Relaxed point defects in BiTiNbO6 (P1)

Each is one defect in a periodic cell, named by the atoms that it adds and removes. Nearby atoms may have rearranged, and its site needn't be the most stable one. Unless it was free, the lattice is the bulk crystal's, which may come from another functional.

Nb in place of one O atom (Bi10Nb11O59Ti10, charge -1), loosely relaxed in r2SCAN:
90
Lattice="7.8906 2.5081 6.64 1.6886 -9.3767 -6.6454 8.9621 4.3693 -6.6834" pbc="T T T"
O 10.81 -3.615 -11.427
Bi 9.066 -3.866 -10.006
O 10.223 -5.638 -8.843
O 14.949 -2.387 -8.454
Ti 10.37 -0.853 -8.512
O 7.255 -4.074 -8.362
O 9.811 -2.555 -8.433
O 12.591 -4.088 -8.16
Nb 6.638 -5.814 -8.024
O 12.051 -0.972 -7.759
O 9.33 -0.069 -7.001
Bi 13.299 -2.479 -6.676
Bi 18.463 -2.439 -6.62
Bi 7.889 -2.599 -6.537
O 6.3 -5.376 -6.158
O 12.594 1.284 -6.177
O 7.423 1.331 -6.137
O 3.522 -4.551 -5.591
O 8.929 -4.414 -5.56
O 9.833 2.428 -5.551
O 16.478 -2.991 -5.364
O 11.429 -2.96 -5.215
Ti 14.317 0.503 -5.237
Ti 2.76 -6.329 -5.054
Ti 7.956 -6.274 -5.093
Ti 9.038 0.458 -5.098
Nb 5.286 -4.192 -4.914
Nb 11.568 2.292 -4.853
Nb 10.603 -4.575 -4.732
O 8.405 -1.209 -4.669
O 13.683 -1.131 -4.746
O 5.465 0.135 -4.658
Nb 6.32 2.227 -4.746
O 15.99 0.342 -4.467
O 4.322 -6.644 -4.288
O 10.686 0.374 -4.299
O 7.023 -5.156 -3.816
O 13.261 1.372 -3.795
O 1.711 -5.407 -3.746
O 7.932 1.314 -3.699
Bi 6.58 -1.435 -3.366
Bi 12.691 5.51 -3.363
Bi 11.908 -1.275 -3.259
O 4.993 -4.009 -2.928
O 6.035 2.728 -2.863
O 11.37 2.873 -2.917
O 10.332 -4.187 -2.837
O 16.506 2.437 -2.77
O 2.204 -3.175 -2.168
O 12.793 -3.174 -2.162
O 13.937 3.665 -2.198
O 7.542 -3.12 -2.119
Ti 6.683 -5.054 -1.958
Ti 12.979 1.903 -2.014
Ti 11.952 -5.099 -1.764
O 10.069 -1.674 -1.828
Ti 7.679 1.762 -1.792
O 4.573 -1.546 -1.575
O 12.373 0.147 -1.569
Nb 3.929 -3.321 -1.447
Nb 9.265 -3.326 -1.383
O 1.691 0.112 -1.399
O 7.023 0.154 -1.372
Nb 10.214 3.533 -1.425
Nb 15.648 3.508 -1.387
O 8.319 -5.293 -1.126
O 4.059 1.58 -1.075
O 9.384 1.596 -1.123
O 14.476 1.554 -0.876
O 5.576 -4.388 -0.44
O 11.877 2.521 -0.422
O 10.809 -4.385 -0.333
O 6.556 2.596 -0.342
Bi 5.258 -0.014 0.006
Bi 10.421 -0.184 0.053
O 8.922 -2.79 0.461
O 9.908 3.764 0.539
Nb 12.978 0.891 0.611
O 6.161 -1.933 1.105
O 12.421 4.889 1.223
O 3.28 -0.411 1.337
Ti 11.535 3.108 1.508
O 8.381 -0.258 1.838
Nb 7.864 -2.049 1.947
O 11.069 1.318 1.878
O 5.449 1.539 2.018
O 7.926 2.857 2.32
O 10.517 3.74 2.997
Bi 9.198 1.295 3.388
O 7.407 0.802 4.877

Nb in place of one O atom (Bi10Nb11O59Ti10, charge +2, atomic moments summing to 0.9 μB), loosely relaxed in r2SCAN:
90
Lattice="7.8906 2.5081 6.64 1.6886 -9.3767 -6.6454 8.9621 4.3693 -6.6834" pbc="T T T"
Bi 10.752 -4.774 -13.024
O 10.882 -3.486 -11.127
Bi 9.019 -3.845 -9.892
O 7.688 -6.507 -9.541
O 10.194 -5.614 -8.75
Ti 10.382 -0.709 -8.48
O 9.604 -2.381 -8.354
O 14.992 -2.429 -8.392
O 12.598 -4.06 -8.167
O 7.183 -4.105 -8.138
Nb 6.585 -5.874 -8.038
O 12.037 -0.984 -7.775
O 14.535 -0.106 -6.959
O 9.247 -0.004 -7.047
Bi 13.328 -2.493 -6.678
Bi 7.954 -2.463 -6.639
O 7.375 1.412 -6.163
O 6.291 -5.673 -6.069
O 12.62 1.224 -6.107
O 8.91 -4.517 -5.639
O 3.599 -4.408 -5.581
O 9.885 2.383 -5.609
O 6.052 -2.961 -5.391
O 11.334 -2.961 -5.305
O 16.604 -2.833 -5.29
Ti 7.993 -6.399 -5.201
Ti 14.298 0.514 -5.064
Ti 9.011 0.559 -5.14
Ti 2.714 -6.276 -4.98
Nb 5.277 -4.559 -4.806
Nb 10.62 -4.604 -4.839
Nb 11.585 2.307 -4.816
Nb 6.329 2.362 -4.812
O 8.212 -1.049 -4.655
O 13.647 -1.112 -4.56
O 5.445 0.368 -4.357
O 4.403 -6.444 -4.255
O 10.672 0.354 -4.348
O 15.988 0.431 -4.3
O 7.988 1.524 -3.774
O 1.745 -5.299 -3.69
O 13.279 1.482 -3.75
O 7.297 -5.437 -3.629
Bi 11.777 -1.303 -3.351
Bi 6.448 -1.316 -3.336
Bi 12.688 5.508 -3.331
O 10.063 -4.394 -2.872
O 5.123 -4.042 -2.881
O 11.331 2.894 -2.926
O 16.671 2.967 -2.937
Nb 8.84 -6.371 -2.492
O 2.31 -3.156 -2.083
O 12.705 -3.242 -2.082
O 13.774 3.753 -2.134
Ti 11.975 -5.149 -1.868
O 7.528 -3.197 -1.871
Ti 7.676 1.787 -1.91
Ti 13.007 1.829 -1.885
Ti 6.615 -4.986 -1.83
O 9.983 -1.635 -1.659
O 6.966 0.085 -1.748
O 12.281 0.106 -1.725
O 4.628 -1.592 -1.508
Nb 10.238 3.556 -1.424
Nb 15.518 3.622 -1.447
Nb 4.014 -3.352 -1.318
Nb 9.308 -3.338 -1.302
O 9.34 1.553 -1.191
O 14.669 1.61 -1.165
O 4 1.427 -1.139
O 6.504 2.393 -0.427
O 11.854 2.415 -0.398
O 10.848 -4.474 -0.29
Bi 10.634 0.083 -0.125
Bi 5.31 -0.02 0.019
O 9.949 3.721 0.518
O 8.947 -3.113 0.588
O 12.488 4.899 1.027
O 6.19 -1.935 1.088
O 3.357 -0.453 1.239
O 8.682 -0.401 1.299
Ti 11.664 3.042 1.517
Nb 7.887 -2.047 1.898
O 11.038 1.327 1.96
O 5.536 1.416 2.065
O 8.06 2.704 2.199
O 10.611 3.925 2.895
Bi 9.269 0.909 3.128
O 6.979 1.122 4.82
O 9.211 2.671 4.818

Nb in place of one O atom (Bi10Nb11O59Ti10, charge +4, atomic moments summing to 0.9 μB), relaxed in r2SCAN:
90
Lattice="7.8906 2.5081 6.64 1.6886 -9.3767 -6.6454 8.9621 4.3693 -6.6834" pbc="T T T"
O 11.023 -3.612 -11.256
Bi 9.085 -3.81 -10.037
Bi 14.261 -3.829 -9.969
O 7.745 -6.52 -9.494
O 10.144 -5.588 -8.731
Ti 10.348 -0.65 -8.559
O 9.669 -2.425 -8.375
O 14.871 -2.412 -8.417
O 7.375 -4.069 -8.345
O 12.557 -4.114 -8.084
Nb 6.626 -5.822 -7.969
O 11.994 -0.944 -7.838
O 9.202 -0.02 -7.078
O 14.476 -0.098 -7.038
Bi 8.193 -2.717 -6.833
Bi 13.234 -2.41 -6.691
Bi 1.778 -9.274 -6.534
O 7.026 1.145 -6.202
O 6.355 -5.277 -6.139
O 12.523 1.247 -6.137
Nb 5.866 -0.78 -5.906
O 3.493 -4.475 -5.65
O 8.94 -4.513 -5.634
O 9.731 2.34 -5.585
O 14.158 -4.384 -5.471
O 11.342 -3.056 -5.357
O 16.628 -2.927 -5.372
O 5.457 -2.541 -5.36
Ti 8.953 0.471 -5.169
Ti 2.692 -6.319 -5.056
Ti 14.245 0.507 -5.141
Ti 7.911 -6.287 -5.048
O 7.823 -1.006 -4.883
Nb 10.611 -4.663 -4.756
Nb 11.488 2.272 -4.829
Nb 5.169 -4.517 -4.743
Nb 6.403 2.368 -4.682
O 13.507 -1.099 -4.614
O 10.552 0.232 -4.388
O 15.919 0.374 -4.387
O 4.387 -6.389 -4.289
O 5.378 0.339 -4.175
O 13.195 1.464 -3.82
O 1.662 -5.395 -3.723
O 6.941 -5.243 -3.741
O 7.947 1.454 -3.739
Bi 11.736 -1.411 -3.339
O 16.566 2.833 -2.955
O 10.381 -4.038 -2.875
O 5.047 -3.883 -2.853
Bi 6.437 -1.397 -2.868
O 11.27 2.816 -2.885
O 12.819 -3.196 -2.154
O 13.821 3.747 -2.231
O 2.188 -3.115 -2.105
O 7.524 -3.172 -1.983
Ti 12.891 1.783 -1.989
Ti 6.68 -5.1 -1.842
Ti 12.005 -5.086 -1.821
Ti 7.635 1.808 -1.801
O 12.123 0.11 -1.74
O 9.844 -1.59 -1.517
O 4.611 -1.533 -1.489
O 1.682 0.065 -1.539
O 6.966 0.125 -1.479
Nb 15.523 3.579 -1.502
Nb 3.91 -3.327 -1.363
Nb 10.147 3.536 -1.416
Nb 9.277 -3.425 -1.347
O 14.635 1.515 -1.188
O 9.338 1.553 -1.189
O 8.354 -5.37 -1.131
O 4.048 1.578 -1.05
O 10.846 -4.498 -0.337
O 6.514 2.482 -0.308
O 12.079 2.503 -0.304
Bi 10.455 -0.114 -0.092
Bi 5.197 0.042 0.158
O 8.919 -3.147 0.552
O 9.894 3.56 0.567
O 6.122 -1.956 1.072
O 8.567 -0.438 1.231
O 3.172 -0.454 1.269
Ti 11.695 3.358 1.458
Nb 7.858 -2.056 1.817
O 5.377 1.524 2.064
O 7.828 2.892 2.478
O 10.512 3.671 2.955
Bi 8.966 1.298 3.52
O 7.347 0.935 4.963

Nb in place of one O atom (Bi10Nb11O59Ti10, charge +6, atomic moments summing to 0.9 μB), loosely relaxed in r2SCAN:
90
Lattice="7.8906 2.5081 6.64 1.6886 -9.3767 -6.6454 8.9621 4.3693 -6.6834" pbc="T T T"
O 11.001 -3.587 -11.253
Bi 9.091 -3.798 -10.07
Bi 14.284 -3.863 -9.926
O 7.717 -6.573 -9.493
O 10.124 -5.594 -8.753
Ti 10.346 -0.634 -8.578
O 9.72 -2.434 -8.417
O 14.877 -2.429 -8.388
O 7.367 -4.078 -8.292
O 12.56 -4.125 -8.09
Nb 6.642 -5.813 -7.996
O 12.001 -0.926 -7.874
O 14.464 -0.1 -7.052
O 9.203 -0.014 -7.09
Bi 8.318 -2.74 -6.829
Bi 13.205 -2.394 -6.706
Bi 1.803 -9.269 -6.557
O 7.03 1.154 -6.204
O 6.342 -5.317 -6.108
O 12.515 1.26 -6.147
Nb 5.953 -0.876 -5.909
O 3.516 -4.472 -5.637
O 8.919 -4.542 -5.641
O 9.719 2.333 -5.575
O 14.15 -4.315 -5.418
O 11.274 -3.036 -5.368
O 16.665 -2.934 -5.372
O 5.523 -2.614 -5.366
Ti 8.968 0.48 -5.182
Ti 14.256 0.505 -5.167
Ti 2.66 -6.299 -5.05
Ti 7.917 -6.322 -5.039
O 7.817 -1.024 -4.939
Nb 11.478 2.272 -4.825
Nb 5.17 -4.599 -4.728
Nb 10.581 -4.65 -4.742
Nb 6.437 2.368 -4.707
O 13.5 -1.082 -4.625
O 10.553 0.228 -4.395
O 15.927 0.381 -4.418
O 4.385 -6.373 -4.259
O 5.312 0.268 -4.302
O 13.206 1.477 -3.818
O 1.663 -5.356 -3.742
O 6.943 -5.291 -3.726
O 7.927 1.417 -3.736
Bi 11.739 -1.412 -3.346
O 16.548 2.829 -2.954
O 10.378 -4.021 -2.87
O 5.044 -3.894 -2.89
O 11.28 2.795 -2.852
Bi 6.45 -1.43 -2.823
O 12.837 -3.18 -2.165
O 13.816 3.747 -2.219
O 2.179 -3.101 -2.101
O 7.503 -3.181 -1.971
Ti 12.883 1.771 -2.026
Ti 6.69 -5.121 -1.827
Ti 11.995 -5.054 -1.793
Ti 7.62 1.789 -1.789
O 12.124 0.126 -1.743
O 1.698 0.092 -1.571
O 4.619 -1.552 -1.523
O 9.823 -1.576 -1.525
O 6.959 0.108 -1.456
Nb 15.528 3.601 -1.502
Nb 3.898 -3.326 -1.365
Nb 10.116 3.538 -1.427
Nb 9.271 -3.407 -1.343
O 14.615 1.52 -1.156
O 9.327 1.568 -1.163
O 8.362 -5.367 -1.119
O 4.028 1.623 -1.003
O 10.838 -4.472 -0.33
O 6.5 2.472 -0.311
O 12.144 2.452 -0.184
Bi 10.434 -0.103 -0.092
Bi 5.173 0.054 0.172
O 8.921 -3.12 0.552
O 9.921 3.599 0.566
O 6.105 -1.947 1.061
O 8.552 -0.414 1.23
O 3.138 -0.45 1.281
Ti 11.665 3.465 1.483
Nb 7.837 -2.03 1.809
O 5.392 1.486 2.071
O 7.845 2.893 2.473
O 10.537 3.75 2.948
Bi 8.972 1.29 3.507
O 7.357 0.95 4.959

Nb in place of one Bi atom (Bi9Nb11O60Ti10, charge +2), loosely relaxed in r2SCAN:
90
Lattice="7.8906 2.5081 6.64 1.6886 -9.3767 -6.6454 8.9621 4.3693 -6.6834" pbc="T T T"
O 10.973 -3.583 -11.272
Bi 9.145 -3.824 -10.007
O 7.709 -6.553 -9.552
O 10.189 -5.653 -8.693
Ti 10.41 -0.675 -8.535
O 14.991 -2.553 -8.357
O 7.346 -4.064 -8.251
O 9.573 -2.396 -8.348
O 12.578 -4.099 -8.168
Nb 6.65 -5.834 -8.047
O 12.006 -0.991 -7.738
O 9.223 -0.115 -6.989
O 14.568 -0.099 -7.014
Bi 8.032 -2.514 -6.811
Bi 13.234 -2.523 -6.614
O 12.688 1.391 -6.21
O 6.394 -5.391 -6.13
O 7.273 1.202 -6.113
O 8.925 -4.512 -5.646
O 3.625 -4.416 -5.56
O 9.863 2.405 -5.637
O 11.335 -2.98 -5.423
O 16.527 -2.888 -5.444
Ti 2.725 -6.356 -5.127
Ti 8.023 -6.31 -5.109
Ti 14.29 0.52 -5.128
Ti 9.013 0.573 -5.131
Nb 10.618 -4.593 -4.787
Nb 11.59 2.32 -4.836
Nb 6.344 2.358 -4.828
Nb 5.306 -4.553 -4.718
O 5.923 -2.747 -4.695
O 13.516 -1.072 -4.628
O 4.425 -6.525 -4.408
O 8.091 -0.977 -4.415
O 10.679 0.357 -4.413
O 15.962 0.376 -4.359
O 5.43 0.091 -4.261
O 13.233 1.478 -3.792
O 8.048 1.612 -3.788
O 1.718 -5.412 -3.71
O 7.041 -5.441 -3.734
Bi 12.659 5.489 -3.369
Bi 11.724 -1.351 -3.317
Nb 6.512 -1.248 -3.321
O 10.323 -3.992 -2.904
O 11.311 2.871 -2.934
O 16.657 2.901 -2.903
O 4.975 -4.44 -2.772
O 7.498 -2.906 -2.266
O 13.809 3.715 -2.155
O 2.287 -3.152 -2.063
O 12.833 -3.122 -2.136
O 4.926 -1.805 -2.007
Ti 6.629 -5.236 -1.853
O 6.955 0.033 -1.927
Ti 7.707 1.818 -1.907
Ti 12.966 1.768 -1.902
Ti 11.953 -5.053 -1.849
O 12.249 0.067 -1.738
O 9.939 -1.568 -1.519
O 16.159 5.302 -1.52
Nb 4.048 -3.368 -1.415
Nb 9.153 -3.278 -1.446
Nb 10.253 3.517 -1.372
Nb 15.517 3.539 -1.413
O 8.333 -5.255 -1.173
O 9.321 1.497 -1.176
O 14.64 1.499 -1.218
O 4.005 1.61 -1.026
O 10.835 -4.435 -0.378
O 6.523 2.353 -0.388
O 11.856 2.386 -0.37
Bi 9.596 -6.797 -0.063
Bi 10.576 0.002 0.001
Bi 5.263 0.123 0.11
O 8.912 -3.086 0.508
O 9.944 3.689 0.56
O 6.181 -1.901 1.133
O 12.484 4.801 1.124
O 3.343 -0.396 1.263
O 8.634 -0.419 1.259
Ti 11.601 2.955 1.58
Nb 7.914 -2.045 1.863
O 5.494 1.393 1.924
O 10.8 1.406 2.075
O 7.972 2.848 2.324
O 10.618 3.973 2.921
Bi 9.013 1.126 3.347
O 9.542 2.603 4.933

Nb in place of one Bi atom (Bi9Nb11O60Ti10, charge +1, atomic moments summing to 0.9 μB), loosely relaxed in r2SCAN:
90
Lattice="7.8906 2.5081 6.64 1.6886 -9.3767 -6.6454 8.9621 4.3693 -6.6834" pbc="T T T"
O 10.986 -3.596 -11.284
Bi 9.123 -3.861 -10.01
O 7.722 -6.547 -9.552
O 10.191 -5.631 -8.691
Ti 10.409 -0.686 -8.527
O 14.988 -2.548 -8.365
O 9.576 -2.415 -8.359
O 7.375 -4.055 -8.292
O 12.583 -4.101 -8.15
Nb 6.641 -5.842 -8.035
O 12.002 -0.999 -7.731
O 9.226 -0.132 -7.011
O 14.571 -0.102 -7.004
Bi 8.028 -2.539 -6.831
Bi 13.249 -2.528 -6.624
O 12.688 1.382 -6.202
O 6.403 -5.335 -6.148
O 7.283 1.193 -6.114
O 8.936 -4.51 -5.657
O 3.613 -4.414 -5.572
O 9.868 2.433 -5.636
O 11.345 -2.985 -5.426
O 16.533 -2.909 -5.438
Ti 2.72 -6.365 -5.129
Ti 8.017 -6.3 -5.113
Ti 14.291 0.521 -5.123
Ti 9.006 0.555 -5.119
Nb 10.624 -4.595 -4.791
Nb 6.337 2.328 -4.811
Nb 11.585 2.32 -4.837
Nb 5.284 -4.552 -4.72
O 5.886 -2.714 -4.652
O 13.519 -1.072 -4.613
O 4.431 -6.523 -4.417
O 8.125 -0.963 -4.385
O 10.71 0.366 -4.428
O 15.96 0.373 -4.353
O 5.443 0.135 -4.26
O 13.247 1.489 -3.787
O 8.053 1.621 -3.784
O 1.72 -5.416 -3.715
O 7.035 -5.423 -3.738
Nb 6.503 -1.285 -3.351
Bi 12.668 5.485 -3.389
Bi 11.717 -1.342 -3.331
O 10.312 -3.988 -2.912
O 11.315 2.873 -2.929
O 16.656 2.896 -2.911
O 4.971 -4.428 -2.756
O 7.493 -2.895 -2.256
O 2.287 -3.15 -2.069
O 12.82 -3.122 -2.125
O 13.815 3.716 -2.148
Ti 6.622 -5.227 -1.857
Ti 11.953 -5.057 -1.851
O 4.908 -1.767 -1.948
O 6.934 0.058 -1.887
Ti 7.681 1.782 -1.912
Ti 12.968 1.774 -1.905
O 12.239 0.073 -1.748
O 9.931 -1.567 -1.512
O 16.166 5.292 -1.525
Nb 4.048 -3.353 -1.41
Nb 9.155 -3.281 -1.446
Nb 10.24 3.516 -1.375
Nb 15.528 3.526 -1.405
O 8.326 -5.249 -1.175
O 9.322 1.508 -1.173
O 14.64 1.493 -1.227
O 4.008 1.582 -1.052
O 10.837 -4.427 -0.386
O 6.51 2.358 -0.375
O 11.863 2.381 -0.363
Bi 9.582 -6.815 -0.044
Bi 10.569 0.017 -0.012
Bi 5.292 0.108 0.065
O 8.91 -3.099 0.509
O 9.944 3.679 0.562
O 6.19 -1.912 1.122
O 12.473 4.807 1.123
O 3.359 -0.4 1.267
O 8.631 -0.423 1.254
Ti 11.615 2.954 1.579
Nb 7.919 -2.052 1.862
O 5.489 1.411 1.928
O 10.809 1.408 2.085
O 7.964 2.85 2.326
O 10.61 3.972 2.92
Bi 9.019 1.127 3.355
O 9.533 2.599 4.936

Bi in place of one O atom (Bi11Nb10O59Ti10, charge +1), loosely relaxed in r2SCAN:
90
Lattice="7.8906 2.5081 6.64 1.6886 -9.3767 -6.6454 8.9621 4.3693 -6.6834" pbc="T T T"
Bi 10.645 -5.006 -13.302
O 10.797 -3.596 -11.27
Bi 9.031 -3.881 -9.999
O 7.732 -6.487 -9.556
O 10.202 -5.628 -8.763
Ti 10.405 -0.69 -8.603
O 9.719 -2.417 -8.516
O 14.87 -2.406 -8.418
O 12.574 -4.023 -8.201
O 7.395 -4.092 -8.076
Nb 6.672 -5.82 -8.003
O 12.066 -0.955 -7.892
O 9.307 -0.075 -7.019
O 14.536 -0.075 -7.039
Bi 13.261 -2.475 -6.7
Bi 8.407 -2.52 -6.612
O 12.578 1.243 -6.151
O 6.32 -5.636 -6.075
O 7.287 1.14 -6.083
Bi 5.486 -2.361 -5.999
O 9.835 2.418 -5.59
O 3.407 -4.58 -5.508
O 8.878 -4.463 -5.533
O 16.603 -2.992 -5.466
O 11.275 -2.885 -5.365
Ti 2.594 -6.386 -5.162
Ti 8.019 -6.352 -5.084
Ti 9.019 0.494 -5.056
Ti 14.259 0.507 -5.137
Nb 10.64 -4.544 -4.769
Nb 6.274 2.289 -4.799
Nb 11.558 2.324 -4.831
Nb 5.148 -4.883 -4.674
O 13.583 -1.098 -4.584
O 8.356 -1.104 -4.493
O 4.319 -6.689 -4.449
O 15.937 0.395 -4.367
O 10.695 0.409 -4.284
O 5.331 0.403 -4.245
O 1.665 -5.354 -3.781
O 12.311 -5.337 -3.754
O 13.205 1.451 -3.76
O 6.983 -5.387 -3.733
O 7.99 1.482 -3.732
Bi 12.743 5.433 -3.304
Bi 6.499 -1.268 -3.18
Bi 11.81 -1.302 -3.238
O 11.35 2.97 -2.957
O 5.047 -3.997 -2.932
O 10.361 -4.017 -2.878
O 16.671 2.945 -2.924
O 2.281 -3.094 -2.112
O 7.502 -3.132 -2.106
O 12.836 -3.098 -2.079
O 13.835 3.783 -2.086
Ti 6.699 -5.09 -1.851
Ti 11.987 -5.098 -1.875
Ti 7.716 1.861 -1.881
Ti 13.066 1.888 -1.934
O 7.005 0.096 -1.677
O 9.902 -1.582 -1.58
O 4.734 -1.58 -1.541
O 12.477 0.053 -1.535
O 16.188 5.306 -1.512
Nb 3.979 -3.31 -1.377
Nb 9.241 -3.336 -1.403
O 14.774 1.568 -1.414
Nb 15.583 3.52 -1.35
Nb 10.27 3.583 -1.405
O 8.338 -5.351 -1.153
O 9.36 1.577 -1.154
O 4.052 1.545 -1.119
O 10.801 -4.46 -0.38
O 11.858 2.557 -0.444
O 6.577 2.425 -0.349
Bi 10.334 -0.043 0.082
Bi 5.297 0.056 0.051
O 8.837 -3.086 0.501
O 9.919 3.805 0.516
O 12.462 4.93 1.035
O 6.09 -1.936 1.145
O 3.356 -0.437 1.234
O 8.463 -0.395 1.227
Ti 11.591 3.023 1.521
Nb 7.83 -2.066 1.89
O 10.712 1.482 2.009
O 5.583 1.417 2.091
O 7.996 2.895 2.329
Bi 8.957 1.169 3.355
O 9.566 2.594 4.904

Bi in place of one O atom (Bi11Nb10O59Ti10, charge +3), loosely relaxed in r2SCAN:
90
Lattice="7.8906 2.5081 6.64 1.6886 -9.3767 -6.6454 8.9621 4.3693 -6.6834" pbc="T T T"
O 10.77 -3.628 -11.261
Bi 8.93 -3.92 -9.972
O 7.709 -6.538 -9.548
O 10.175 -5.601 -8.805
Ti 10.419 -0.729 -8.569
O 9.676 -2.437 -8.526
O 14.93 -2.411 -8.44
O 12.587 -3.998 -8.221
O 7.361 -4.102 -8.133
Nb 6.643 -5.849 -8.007
O 12.065 -0.984 -7.853
O 9.289 -0.121 -7.024
O 14.544 -0.1 -7.024
Bi 13.296 -2.473 -6.68
Bi 8.936 4.302 -6.669
Bi 8.338 -2.582 -6.622
O 12.583 1.208 -6.151
O 6.356 -5.567 -6.067
Bi 5.294 -2.178 -6.125
O 7.327 1.18 -6.085
O 8.927 -4.467 -5.575
O 4.016 -4.055 -5.586
O 9.835 2.376 -5.62
O 16.567 -3.016 -5.457
O 11.315 -2.878 -5.347
Ti 14.278 0.49 -5.155
Ti 2.482 -6.467 -5.103
Ti 8.07 -6.352 -5.103
Ti 9.008 0.462 -5.06
Nb 11.557 2.303 -4.868
Nb 10.668 -4.536 -4.771
Nb 6.265 2.256 -4.806
Nb 5.245 -5.033 -4.564
O 8.316 -1.155 -4.559
O 13.632 -1.11 -4.576
O 5.36 0.265 -4.408
O 15.994 0.386 -4.43
O 4.245 -6.607 -4.332
O 10.676 0.391 -4.28
O 1.766 -5.297 -3.792
O 13.221 1.443 -3.777
O 7.092 -5.316 -3.719
O 7.965 1.434 -3.732
Bi 11.802 -1.302 -3.271
Bi 12.789 5.377 -3.273
Bi 6.552 -1.321 -3.124
O 11.346 2.969 -2.976
O 10.364 -4.061 -2.865
O 5.101 -4.025 -2.879
O 16.628 2.805 -2.884
O 13.894 3.722 -2.212
O 2.275 -3.136 -2.11
O 12.817 -3.124 -2.071
O 7.519 -3.124 -2.027
Ti 12.953 1.947 -2.005
Ti 7.671 1.868 -1.905
Ti 6.735 -5.085 -1.801
Ti 11.979 -5.107 -1.849
O 9.889 -1.573 -1.681
O 7.037 0.093 -1.636
O 12.376 0.106 -1.585
O 4.712 -1.584 -1.523
O 16.15 5.261 -1.511
Nb 3.981 -3.322 -1.383
Nb 9.289 -3.335 -1.402
Nb 10.238 3.633 -1.437
Nb 15.594 3.482 -1.334
O 9.338 1.638 -1.181
O 8.369 -5.315 -1.071
O 4.047 1.549 -1.085
O 14.528 1.566 -1.056
O 11.853 2.615 -0.492
O 6.569 2.432 -0.354
O 10.845 -4.401 -0.326
Bi 10.13 0.01 -0.002
Bi 5.296 0.04 0.062
O 8.987 -2.927 0.525
O 9.918 3.824 0.492
O 6.096 -1.952 1.128
O 12.437 4.908 1.065
O 3.347 -0.447 1.235
O 8.345 -0.325 1.297
Ti 11.564 3.034 1.505
Nb 7.812 -2.057 1.902
O 10.678 1.458 1.944
O 5.557 1.465 2.084
O 8.029 2.884 2.31
O 10.632 3.998 2.903
Bi 8.992 1.17 3.342
O 9.54 2.6 4.938

Bi in place of one O atom (Bi11Nb10O59Ti10, charge +5), loosely relaxed in r2SCAN:
90
Lattice="7.8906 2.5081 6.64 1.6886 -9.3767 -6.6454 8.9621 4.3693 -6.6834" pbc="T T T"
O 10.76 -3.734 -11.447
Bi 8.931 -3.971 -10.056
O 7.738 -6.557 -9.505
O 10.218 -5.626 -8.888
Ti 10.456 -0.779 -8.574
O 9.714 -2.534 -8.406
O 14.971 -2.416 -8.4
O 7.259 -4.063 -8.277
O 12.589 -3.958 -8.316
Nb 6.588 -5.83 -8.032
O 12.089 -0.991 -7.842
O 9.256 -0.215 -7.018
Bi 8.258 -2.542 -6.827
Bi 13.392 -2.439 -6.749
O 7.411 1.366 -6.174
O 6.353 -5.396 -6.105
O 12.616 1.244 -6.148
Bi 5.066 -1.863 -5.868
O 8.934 -4.411 -5.605
O 9.836 2.39 -5.575
O 4.059 -3.891 -5.53
O 14.072 -4.398 -5.406
O 16.441 -2.977 -5.339
Ti 14.302 0.475 -5.167
Ti 2.458 -6.518 -5.149
Ti 8.043 -6.319 -5.125
Ti 8.974 0.399 -5.109
O 11.271 -2.784 -4.947
Nb 6.276 2.22 -4.752
Nb 11.544 2.244 -4.837
Nb 10.594 -4.53 -4.723
O 8.254 -1.214 -4.693
O 13.721 -1.181 -4.717
Nb 5.186 -5.029 -4.581
O 5.354 0.232 -4.547
O 16.03 0.341 -4.5
O 4.217 -6.618 -4.383
O 10.641 0.322 -4.352
O 1.752 -5.435 -3.765
O 7.043 -5.328 -3.737
O 13.151 1.228 -3.683
O 7.846 1.254 -3.677
Bi 11.91 -1.284 -3.358
Bi 12.788 5.36 -3.297
Bi 6.762 -1.186 -2.963
O 5.086 -4.035 -2.89
O 11.368 2.935 -2.949
O 10.309 -4.288 -2.794
O 16.579 2.509 -2.816
O 13.933 3.687 -2.293
O 12.797 -3.201 -2.2
O 2.236 -3.188 -2.117
O 7.509 -3.108 -2.052
O 9.917 -1.658 -1.981
Ti 12.924 1.937 -1.959
Ti 11.953 -5.145 -1.766
Ti 6.738 -5.048 -1.824
Ti 7.693 1.918 -1.833
O 4.69 -1.573 -1.586
Nb 10.262 3.683 -1.453
Nb 3.981 -3.299 -1.397
Nb 9.303 -3.344 -1.431
O 1.642 0.095 -1.416
Nb 15.616 3.452 -1.411
O 7.348 0.076 -1.344
O 12.066 0.346 -1.183
O 9.39 1.747 -1.105
O 8.351 -5.266 -1.037
O 4.045 1.592 -1.021
O 14.492 1.558 -1.016
O 11.988 2.851 -0.468
O 5.566 -4.449 -0.381
O 6.561 2.507 -0.371
O 10.888 -4.273 -0.331
Bi 9.918 -0.104 -0.177
Bi 16.691 6.689 -0.087
Bi 5.247 0.038 0.14
O 9.054 -2.755 0.482
O 9.93 3.991 0.487
O 6.117 -1.93 1.177
O 3.401 -0.488 1.343
O 11.019 1.297 1.446
Ti 11.548 3.225 1.456
O 8.387 -0.25 1.702
Nb 7.835 -2.049 1.936
O 5.475 1.495 1.971
O 7.977 2.848 2.3
O 10.509 3.69 2.964
Bi 9.205 1.273 3.361
O 7.427 0.758 4.813
